Relaxed crystal structures

Cs3ZnH5 (I4/mcm), relaxed in r2SCAN+rVV10:
{"group": "I4/mcm", "cell": {"a": 8.114, "c": 12.098}, "sites": [["Cs", "4a", 0, 0, 0.25], ["Cs", "8h", 0.1777, 0.6777, 0], ["Zn", "4b", 0, 0.5, 0.25], ["H", "4c", 0, 0, 0], ["H", "16l", 0.117, 0.617, 0.3299]]}

Cs2KZnH5 (I4/mcm), relaxed in r2SCAN+rVV10:
{"group": "I4/mcm", "cell": {"a": 8.063, "c": 11.701}, "sites": [["K", "4a", 0, 0, 0.25], ["Cs", "8h", 0.179, 0.679, 0], ["Zn", "4b", 0, 0.5, 0.25], ["H", "4c", 0, 0, 0], ["H", "16l", 0.1188, 0.6188, 0.3304]]}

Cs3BeH5 (I4/mcm), relaxed in r2SCAN+rVV10:
{"group": "I4/mcm", "cell": {"a": 7.985, "c": 11.705}, "sites": [["Cs", "4a", 0, 0, 0.25], ["Cs", "8h", 0.1767, 0.6767, 0], ["Be", "4b", 0, 0.5, 0.25], ["H", "4c", 0, 0, 0], ["H", "16l", 0.1065, 0.6065, 0.323]]}

Cs2ZnInCl5 (I4/mcm), relaxed in r2SCAN+rVV10:
{"group": "I4/mcm", "cell": {"a": 9.113, "c": 13.719}, "sites": [["In", "4a", 0, 0, 0.25], ["Cs", "8h", 0.1591, 0.6591, 0], ["Zn", "4b", 0, 0.5, 0.25], ["Cl", "4c", 0, 0, 0], ["Cl", "16l", 0.1454, 0.6454, 0.3408]]}

Cs2BeInBr5 (I4/mcm), relaxed in r2SCAN+rVV10:
{"group": "I4/mcm", "cell": {"a": 9.565, "c": 13.61}, "sites": [["In", "4a", 0, 0, 0.25], ["Cs", "8h", 0.1634, 0.6634, 0], ["Be", "4b", 0, 0.5, 0.25], ["Br", "4c", 0, 0, 0], ["Br", "16l", 0.1358, 0.6358, 0.3371]]}

Cs3AuCdH4 (I4/mcm), relaxed in r2SCAN+rVV10:
{"group": "I4/mcm", "cell": {"a": 8.802, "c": 13.305}, "sites": [["Cs", "4a", 0, 0, 0.25], ["Cs", "8h", 0.1572, 0.6572, 0], ["Cd", "4b", 0, 0.5, 0.25], ["Au", "4c", 0, 0, 0], ["H", "16l", 0.1184, 0.6184, 0.3349]]}

Cs3CdH4F (I4/mcm), relaxed in r2SCAN:
{"group": "I4/mcm", "cell": {"a": 8.232, "c": 12.538}, "sites": [["Cs", "4a", 0, 0, 0.25], ["Cs", "8h", 0.1845, 0.6845, 0], ["Cd", "4b", 0, 0.5, 0.25], ["F", "4c", 0, 0, 0], ["H", "16l", 0.1266, 0.6266, 0.3361]]}

Cs3HgH4F (I4/mcm), relaxed in r2SCAN+rVV10:
{"group": "I4/mcm", "cell": {"a": 8.122, "c": 12.392}, "sites": [["Cs", "4a", 0, 0, 0.25], ["Cs", "8h", 0.1844, 0.6844, 0], ["Hg", "4b", 0, 0.5, 0.25], ["F", "4c", 0, 0, 0], ["H", "16l", 0.1264, 0.6264, 0.335]]}

Cs3MgH4F (I4/mcm), relaxed in r2SCAN:
{"group": "I4/mcm", "cell": {"a": 8.181, "c": 12.594}, "sites": [["Cs", "4a", 0, 0, 0.25], ["Cs", "8h", 0.1839, 0.6839, 0], ["Mg", "4b", 0, 0.5, 0.25], ["F", "4c", 0, 0, 0], ["H", "16l", 0.1275, 0.6275, 0.3372]]}

Cs2KHgH4F (I4/mcm), relaxed in r2SCAN:
{"group": "I4/mcm", "cell": {"a": 8.003, "c": 12.538}, "sites": [["K", "4a", 0, 0, 0.25], ["Cs", "8h", 0.1839, 0.6839, 0], ["Hg", "4b", 0, 0.5, 0.25], ["F", "4c", 0, 0, 0], ["H", "16l", 0.1292, 0.6292, 0.3326]]}

Cs3HgH4Cl (I4/mcm), relaxed in r2SCAN+rVV10:
{"group": "I4/mcm", "cell": {"a": 8.712, "c": 13.125}, "sites": [["Cs", "4a", 0, 0, 0.25], ["Cs", "8h", 0.1619, 0.6619, 0], ["Hg", "4b", 0, 0.5, 0.25], ["Cl", "4c", 0, 0, 0], ["H", "16l", 0.1172, 0.6172, 0.3339]]}

Cs2RbHgH4F (I4/mcm), relaxed in r2SCAN+rVV10:
{"group": "I4/mcm", "cell": {"a": 7.982, "c": 12.406}, "sites": [["Rb", "4a", 0, 0, 0.25], ["Cs", "8h", 0.1834, 0.6834, 0], ["Hg", "4b", 0, 0.5, 0.25], ["F", "4c", 0, 0, 0], ["H", "16l", 0.1293, 0.6293, 0.3337]]}
